Relaxed structures from a DFT study of a free-standing (-101) film of 8 cation layers cut from monoclinic (P21/c) ZrO2; with 1 H2O taken up on each face per 35 Å² cell

They can include metastable forms, forms that only their symmetry keeps from distorting, and reference structures, such as a clean host or a free molecule. Many lattices were held, and may come from another functional. Learned potentials proposed many of the starting structures, and made any amorphous part.

A film (4 H, 34 O and 16 Zr atoms), relaxed in r2SCAN+rVV10:
54
Lattice="5.2336 0 0 0 6.7597 0 0 0 33" pbc="T T F"
H 1.787 1.753 6.982
O 2.158 2.574 7.312
H 1.597 4.991 7.652
O 2.121 4.931 8.454
Zr 2.465 2.797 9.26
O 1.392 0.912 9.476
O 3.883 1.268 9.658
Zr 2.788 6.264 9.92
O 3.675 4.284 10.215
O 0.967 3.139 10.618
Zr 0.212 1.168 11.16
O 1.32 5.904 11.379
O 4.002 6.377 11.685
Zr 5.015 4.401 11.758
O 4.301 2.489 12.316
O 1.717 1.33 12.625
Zr 2.392 6.156 13.281
O 1.338 4.166 13.398
O 3.88 4.628 13.627
Zr 2.824 2.653 13.755
O 3.5 0.709 14.398
O 0.875 6.347 14.634
Zr 0.205 4.387 15.238
O 1.262 2.402 15.384
O 3.952 2.881 15.618
Zr 5.007 0.902 15.783
O 4.337 5.702 16.393
O 1.72 4.587 16.614
Zr 2.39 2.628 17.223
O 1.335 0.649 17.389
O 3.877 1.127 17.621
Zr 2.822 5.902 17.767
O 3.491 3.942 18.373
O 0.881 2.821 18.608
Zr 0.205 0.877 19.251
O 1.262 5.66 19.38
O 3.953 6.124 19.609
Zr 5.007 4.133 19.727
O 4.333 2.199 20.383
O 1.682 1.041 20.691
Zr 2.395 5.888 21.247
O 1.383 3.912 21.322
O 3.934 4.384 21.628
Zr 2.827 2.362 21.847
O 3.584 0.389 22.386
O 1.057 6.004 22.793
Zr 0.168 4.023 23.087
O 1.264 2.26 23.348
O 4.005 2.616 23.531
Zr 5.078 0.73 23.746
O 4.739 5.356 24.555
H 4.215 5.296 25.357
O 4.763 0.956 25.692
H 4.383 1.775 26.018

A film (4 H, 34 O and 16 Zr atoms), relaxed in r2SCAN+rVV10:
54
Lattice="5.2336 0 0 0 6.7597 0 0 0 33.4" pbc="T T F"
H 2.423 3.15 7.009
O 2.461 2.481 7.693
H 1.3 5.186 8.28
O 2.015 4.936 8.872
Zr 2.499 2.768 9.639
O 1.408 0.91 9.871
O 3.902 1.25 10.064
Zr 2.794 6.252 10.316
O 3.699 4.276 10.546
O 0.979 3.131 11.009
Zr 0.225 1.162 11.55
O 1.33 5.895 11.772
Zr 5.026 4.386 12.135
O 4.011 6.35 12.073
O 4.298 2.484 12.689
O 1.723 1.319 13.019
Zr 2.402 6.142 13.67
O 1.342 4.153 13.779
O 3.887 4.614 14.014
Zr 2.832 2.643 14.141
O 3.515 0.698 14.779
O 0.887 6.334 15.022
Zr 0.212 4.375 15.619
O 1.27 2.391 15.767
O 3.96 2.868 16.003
Zr 5.017 0.889 16.17
O 4.345 5.69 16.776
O 1.729 4.575 16.994
Zr 2.398 2.617 17.604
O 1.343 0.638 17.77
O 3.885 1.115 18.004
Zr 2.829 5.891 18.149
O 3.495 3.931 18.757
O 0.885 2.811 18.983
Zr 0.212 0.867 19.63
O 1.269 5.651 19.758
O 3.961 6.113 19.988
Zr 5.015 4.124 20.105
O 4.343 2.189 20.763
O 1.693 1.032 21.065
Zr 2.403 5.879 21.624
O 1.39 3.903 21.698
O 3.941 4.375 22.004
Zr 2.834 2.354 22.221
O 3.59 0.38 22.762
O 1.063 5.995 23.168
Zr 0.175 4.015 23.462
O 1.27 2.251 23.722
O 4.012 2.608 23.905
Zr 5.085 0.722 24.121
O 4.747 5.347 24.932
H 4.22 5.288 25.732
O 4.766 0.947 26.066
H 4.382 1.765 26.391

A film (4 H, 34 O and 16 Zr atoms), relaxed in r2SCAN+rVV10:
54
Lattice="5.2336 0 0 0 6.7597 0 0 0 33.8" pbc="T T F"
H 2.425 3.153 7.018
O 2.455 2.484 7.702
H 1.305 5.191 8.283
O 2.015 4.941 8.879
Zr 2.495 2.774 9.648
O 1.406 0.914 9.882
O 3.899 1.255 10.073
Zr 2.792 6.256 10.325
O 3.696 4.28 10.557
O 0.976 3.136 11.019
Zr 0.222 1.166 11.559
O 1.328 5.899 11.783
Zr 5.023 4.39 12.147
O 4.009 6.355 12.083
O 4.293 2.489 12.698
O 1.718 1.323 13.031
Zr 2.398 6.147 13.681
O 1.337 4.158 13.792
O 3.883 4.618 14.025
Zr 2.828 2.647 14.153
O 3.514 0.704 14.786
O 0.887 6.337 15.038
Zr 0.208 4.381 15.634
O 1.268 2.395 15.781
O 3.957 2.872 16.015
Zr 5.012 0.893 16.182
O 4.335 5.697 16.784
O 1.718 4.578 17.018
Zr 2.395 2.621 17.619
O 1.339 0.643 17.786
O 3.883 1.119 18.02
Zr 2.824 5.895 18.167
O 3.504 3.937 18.762
O 0.897 2.811 19.015
Zr 0.21 0.869 19.649
O 1.265 5.658 19.776
O 3.952 6.117 20.009
Zr 5.014 4.128 20.12
O 4.333 2.193 20.769
O 1.673 1.027 21.105
O 1.391 3.921 21.718
Zr 2.405 5.887 21.654
O 3.944 4.376 22.018
Zr 2.838 2.351 22.242
O 3.595 0.38 22.778
O 1.082 5.993 23.248
Zr 0.174 4.019 23.476
O 1.282 2.261 23.728
O 4.022 2.601 23.919
Zr 5.112 0.74 24.152
O 4.627 5.334 24.919
H 3.913 5.086 25.511
O 5.071 1.031 26.097
H 5.04 0.362 26.782
